Relaxed structures: Pm-3m CsPbF3(110) on Fd-3m Si(110)

2 cells of CsPbF3(110) on 3 of Si(110), with [1-10] along [1-1-2]; the film is strained by −2.0% and −2.0% in the plane and +2.2% along its normal. The learned potential PET-MAD placed the film on the substrate, for up to three pairs of terminations. DFT then relaxed up to 6 Å on each side of the interface, with the rest of the substrate held and the rest of the film rigid, and the same atoms of each slab alone.

The interface (12 Cs, 36 F, 6 H, 12 Pb and 72 Si atoms), relaxed in r2SCAN+rVV10:
138
Lattice="3.8403 5.431 0 -7.6806 5.431 0 0 0 57.6" pbc="T T F"
H 0.008 2.223 7.153
H -5.749 4.58 7.153
H -1.909 4.58 7.153
H 1.932 4.58 7.153
H -3.832 7.654 7.153
H 0.008 7.654 7.153
Si 0.008 1.355 8.37
Si -5.753 5.451 8.369
Si -1.913 5.451 8.369
Si 1.927 5.451 8.369
Si -3.832 6.786 8.37
Si 0.008 6.786 8.37
Si -3.835 2.723 10.27
Si 0.006 2.723 10.27
Si -5.754 4.077 10.268
Si -1.914 4.077 10.268
Si 1.927 4.077 10.268
Si -3.835 8.154 10.27
Si 0.004 1.359 12.182
Si -5.758 5.435 12.183
Si -1.918 5.435 12.183
Si 1.922 5.435 12.183
Si -3.836 6.79 12.182
Si 0.004 6.79 12.182
Si -3.84 2.716 14.097
Si 0 2.716 14.097
Si -5.76 4.073 14.097
Si -1.92 4.073 14.097
Si 1.92 4.073 14.097
Si -3.84 8.146 14.097
Si 0 1.358 16.017
Si -5.76 5.431 16.017
Si -1.92 5.431 16.017
Si 1.92 5.431 16.017
Si -3.84 6.789 16.017
Si 0 6.789 16.017
Si -3.84 2.716 17.937
Si 0 2.716 17.937
Si -5.76 4.073 17.937
Si -1.92 4.073 17.937
Si 1.92 4.073 17.937
Si -3.84 8.146 17.937
Si 0 1.358 19.857
Si -5.76 5.431 19.857
Si -1.92 5.431 19.857
Si 1.92 5.431 19.857
Si -3.84 6.789 19.857
Si 0 6.789 19.857
Si -3.84 2.716 21.777
Si 0 2.716 21.777
Si -5.76 4.073 21.777
Si -1.92 4.073 21.777
Si 1.92 4.073 21.777
Si -3.84 8.146 21.777
Si 0 1.358 23.697
Si -5.76 5.431 23.697
Si -1.92 5.431 23.697
Si 1.92 5.431 23.697
Si -3.84 6.789 23.697
Si 0 6.789 23.697
Si 0.002 2.708 25.622
Si -1.915 4.061 25.603
Si 1.923 4.075 25.64
Si -3.842 8.147 25.627
Si 0.014 8.122 25.642
Si -1.909 9.485 25.591
Si -0.013 1.296 27.511
Si -5.72 5.444 27.47
Si -1.921 5.525 27.482
Si 1.925 5.331 27.64
Si -3.84 6.85 27.588
Si 0.074 6.779 27.589
Si -2.027 3.814 29.002
Si -1.921 9.4 29.259
Si 0.041 2.782 29.35
Si 1.998 4.042 29.646
Si -3.784 8.007 29.64
Si -0.03 8.002 29.628
F -5.725 4.988 30.584
F -0.187 1.873 30.729
Pb 1.874 5.507 32.208
Pb -1.996 8.116 32.343
Cs -2.004 3.967 32.829
Cs -5.855 6.722 32.828
F -3.91 9.655 32.887
F -0.437 6.437 32.969
F 0.856 3.915 33.468
F -3.12 6.788 33.779
F -4.842 3.944 34.337
F -1.073 1.296 34.558
Pb 0.087 2.806 35.849
Pb -3.771 5.512 35.87
Cs 0.065 6.86 35.9
Cs -3.796 9.606 35.864
F -1.952 3.969 36.133
F -5.822 6.659 36.163
F -0.833 1.528 37.552
F -4.674 4.243 37.552
F 1.087 4.243 37.552
F -2.753 6.959 37.552
Cs -1.793 4.243 39.287
Pb 2.047 5.601 39.287
Cs -5.634 6.959 39.287
F 0.127 6.959 39.287
Pb -1.793 8.317 39.287
F -3.713 9.674 39.287
F -0.833 1.528 41.021
F -4.674 4.243 41.021
F 1.087 4.243 41.021
F -2.753 6.959 41.021
Pb 0.127 2.886 42.756
F -1.793 4.243 42.756
Pb -3.713 5.601 42.756
F -5.634 6.959 42.756
Cs 0.127 6.959 42.756
Cs -3.713 9.674 42.756
F -0.833 1.528 44.491
F -4.674 4.243 44.491
F 1.087 4.243 44.491
F -2.753 6.959 44.491
F 0.191 7.051 45.875
F -3.649 9.766 45.875
Cs -1.782 4.269 46.147
Cs -5.622 6.985 46.147
Pb 2.062 5.629 46.19
Pb -1.779 8.344 46.19
F 0.912 4.015 47.784
F -2.928 6.731 47.784
F -0.752 1.639 47.877
F -4.592 4.354 47.877
F -1.613 4.515 49.221
F -5.453 7.23 49.221
Cs 0.208 7.086 49.33
Cs -3.632 9.802 49.33
Pb 0.232 3.054 49.672
Pb -3.608 5.769 49.672
F 1.455 4.774 50.449
F -2.386 7.489 50.449

The strained slab of Pm-3m CsPbF3(110) alone (12 Cs, 36 F and 12 Pb atoms), relaxed in r2SCAN+rVV10:
60
Lattice="3.8403 5.431 0 -7.6806 5.431 0 0 0 32" pbc="T T F"
F -0.46 2.04 6.631
F -4.304 4.754 6.62
Pb 2.158 5.75 7.372
Pb -1.683 8.465 7.369
Cs -1.709 4.354 7.731
Cs -5.545 7.066 7.734
F 0.318 7.224 7.823
F -3.527 9.933 7.822
F 1.16 4.341 9.158
F -2.674 7.054 9.16
F -1.025 1.251 9.265
F -4.865 3.973 9.26
Pb 0.14 2.885 10.847
Pb -3.699 5.601 10.848
Cs 0.131 6.951 10.874
Cs -3.711 9.665 10.874
F -1.721 4.323 11.166
F -5.556 7.043 11.164
F -0.836 1.504 12.534
F -4.677 4.219 12.534
F 1.084 4.219 12.534
F -2.757 6.935 12.534
Cs -1.797 4.219 14.268
Pb 2.044 5.577 14.268
Cs -5.637 6.935 14.268
F 0.124 6.935 14.268
Pb -1.797 8.293 14.268
F -3.717 9.65 14.268
F -0.836 1.504 16.003
F -4.677 4.219 16.003
F 1.084 4.219 16.003
F -2.757 6.935 16.003
Pb 0.124 2.862 17.737
F -1.797 4.219 17.737
Pb -3.717 5.577 17.737
F -5.637 6.935 17.737
Cs 0.124 6.935 17.737
Cs -3.717 9.65 17.737
F -0.836 1.504 19.472
F -4.677 4.219 19.472
F 1.084 4.219 19.472
F -2.757 6.935 19.472
F 0.188 7.027 20.856
F -3.652 9.742 20.856
Cs -1.785 4.245 21.129
Cs -5.626 6.961 21.129
Pb 2.059 5.605 21.172
Pb -1.782 8.32 21.172
F 0.909 3.991 22.765
F -2.932 6.707 22.765
F -0.755 1.615 22.858
F -4.595 4.33 22.858
F -1.616 4.491 24.202
F -5.456 7.206 24.202
Cs 0.205 7.062 24.311
Cs -3.636 9.778 24.311
Pb 0.229 3.03 24.653
Pb -3.611 5.745 24.653
F 1.451 4.75 25.431
F -2.389 7.465 25.431
